Relaxed structures: Pm-3n Nb3Ge(111) on Fm-3m Rh(111)

1 cell of Nb3Ge(111) on 7 of Rh(111), with [1-10] along [2-31]; the film is strained by −2.2% and −2.2% in the plane and +1.9% along its normal. The learned potential PET-MAD placed the film on the substrate, for up to three pairs of terminations. DFT then relaxed up to 6 Å on each side of the interface, with the rest of the substrate held and the rest of the film rigid, and the same atoms of each slab alone.

The strained slab of Pm-3n Nb3Ge(111) alone (8 Ge and 24 Nb atoms), relaxed in r2SCAN+rVV10:
32
Lattice="-1.3416 6.971 0 -5.3662 -4.6473 0 0 0 24" pbc="T T F"
Nb -3.932 -0.887 6.518
Nb -5.481 1.514 6.518
Nb -2.623 1.652 6.522
Ge -5.354 -3.113 7.262
Nb -1.762 -0.621 7.868
Nb -3.952 3.398 7.87
Nb -0.967 4.144 7.868
Ge -4.018 0.758 8.749
Nb -3.988 -1.932 9.369
Nb -6.36 2.09 9.368
Nb -1.696 2.127 9.364
Ge -2.673 4.632 10.183
Nb -5.375 -0.425 10.902
Nb -2.309 0.18 10.898
Nb -4.368 2.526 10.895
Ge -5.358 -3.109 11.682
Nb -3.003 -1.743 12.419
Nb -2.353 2.897 12.42
Nb -1.33 5.786 12.42
Ge -4.017 0.764 13.179
Nb -5.69 -1.343 13.926
Nb -1.357 0.371 13.929
Nb -5.008 3.266 13.927
Ge -2.676 4.635 14.653
Nb -3.621 -0.983 15.456
Nb -5.735 1.296 15.455
Nb -2.703 1.983 15.459
Ge -5.36 -3.106 15.993
Nb -1.525 -0.554 16.884
Nb -4.13 3.584 16.888
Nb -1.039 3.914 16.888
Ge -4.027 0.766 17.473

The interface (8 Ge, 24 Nb and 42 Rh atoms), relaxed in r2SCAN+rVV10:
74
Lattice="-1.3416 6.971 0 -5.3662 -4.6473 0 0 0 38.4" pbc="T T F"
Rh -5.364 -1.55 7.445
Rh -2.681 -1.55 7.445
Rh -4.022 0.774 7.445
Rh -1.339 0.774 7.445
Rh -5.364 3.098 7.445
Rh -2.681 3.098 7.445
Rh -1.339 5.421 7.445
Rh -5.365 -3.1 9.584
Rh -4.024 -0.777 9.584
Rh -1.341 -0.777 9.584
Rh -5.365 1.547 9.584
Rh -2.682 1.547 9.584
Rh -4.024 3.87 9.584
Rh -1.341 3.87 9.584
Rh -5.36 -4.643 11.747
Rh -4.019 -2.319 11.747
Rh -5.36 0.005 11.747
Rh -2.677 0.005 11.747
Rh -4.019 2.328 11.747
Rh -1.336 2.328 11.747
Rh -2.677 4.652 11.747
Rh -2.667 -1.554 13.938
Rh -5.369 -1.547 13.938
Rh -4.012 0.789 13.938
Rh -1.33 0.771 13.95
Rh -2.675 3.103 13.944
Rh -5.364 3.104 13.95
Rh -1.327 5.432 13.951
Rh -4.015 -0.771 16.047
Rh -5.372 -3.098 16.126
Rh -1.325 -0.784 16.125
Rh -5.351 1.566 16.125
Rh -2.659 1.56 16.114
Rh -4.015 3.856 16.114
Rh -1.35 3.884 16.115
Rh -4.02 -2.343 18.247
Rh -5.374 0.018 18.244
Rh -2.648 0.007 18.249
Rh -4 2.323 18.416
Rh -1.332 2.337 18.412
Rh -2.681 4.64 18.418
Rh -6.694 2.326 18.498
Ge -4.017 -0.767 20.15
Nb -1.612 0.844 20.498
Nb -5.159 3.32 20.497
Nb -1.24 5.158 20.499
Ge -2.67 3.105 21.605
Nb -5.315 -2 22.132
Nb -2.289 -1.281 22.125
Nb -4.425 0.979 22.133
Ge -6.695 2.333 22.884
Nb -2.342 1.322 23.642
Nb -4.38 3.721 23.637
Nb -1.285 4.283 23.637
Ge -4.009 -0.767 24.407
Nb -5.699 -2.878 25.122
Nb -4.992 1.75 25.119
Nb -2.676 5.798 25.124
Ge -2.669 3.108 25.912
Nb -3.681 -2.512 26.655
Nb -5.691 -0.177 26.654
Nb -2.664 0.394 26.656
Ge -6.694 2.333 27.376
Nb -4.041 1.965 28.179
Nb -0.997 2.492 28.174
Nb -2.976 4.867 28.173
Ge -4.012 -0.766 28.798
Nb -4.059 -3.419 29.719
Nb -1.693 0.522 29.723
Nb -6.288 0.609 29.72
Ge -2.669 3.111 30.288
Nb -5.393 -1.71 31.054
Nb -2.504 -1.485 31.053
Nb -4.141 0.907 31.053

The strained slab of Pm-3n Nb3Ge(111) alone (8 Ge and 24 Nb atoms), relaxed in r2SCAN+rVV10:
32
Lattice="-1.3416 6.971 0 -5.3662 -4.6473 0 0 0 24" pbc="T T F"
Ge -4.014 -0.772 6.517
Nb -1.617 0.752 7.116
Nb -5.232 3.371 7.126
Nb -1.16 5.197 7.116
Ge -2.67 3.105 7.964
Nb -5.346 -2.014 8.506
Nb -2.273 -1.295 8.51
Nb -4.429 0.997 8.511
Ge -6.699 2.328 9.35
Nb -4.383 3.719 10.045
Nb -2.352 1.32 10.052
Nb -1.285 4.276 10.055
Ge -4.013 -0.769 10.835
Nb -5.701 -2.883 11.546
Nb -4.999 1.747 11.544
Nb -2.683 5.796 11.545
Ge -2.671 3.105 12.33
Nb -3.684 -2.515 13.072
Nb -5.694 -0.18 13.071
Nb -2.667 0.392 13.073
Ge -6.696 2.33 13.793
Nb -4.044 1.962 14.596
Nb -0.999 2.489 14.591
Nb -2.979 4.864 14.59
Ge -4.015 -0.768 15.215
Nb -4.062 -3.422 16.136
Nb -1.696 0.519 16.141
Nb -6.291 0.606 16.138
Ge -2.672 3.108 16.705
Nb -5.396 -1.713 17.471
Nb -2.507 -1.487 17.471
Nb -4.144 0.905 17.47
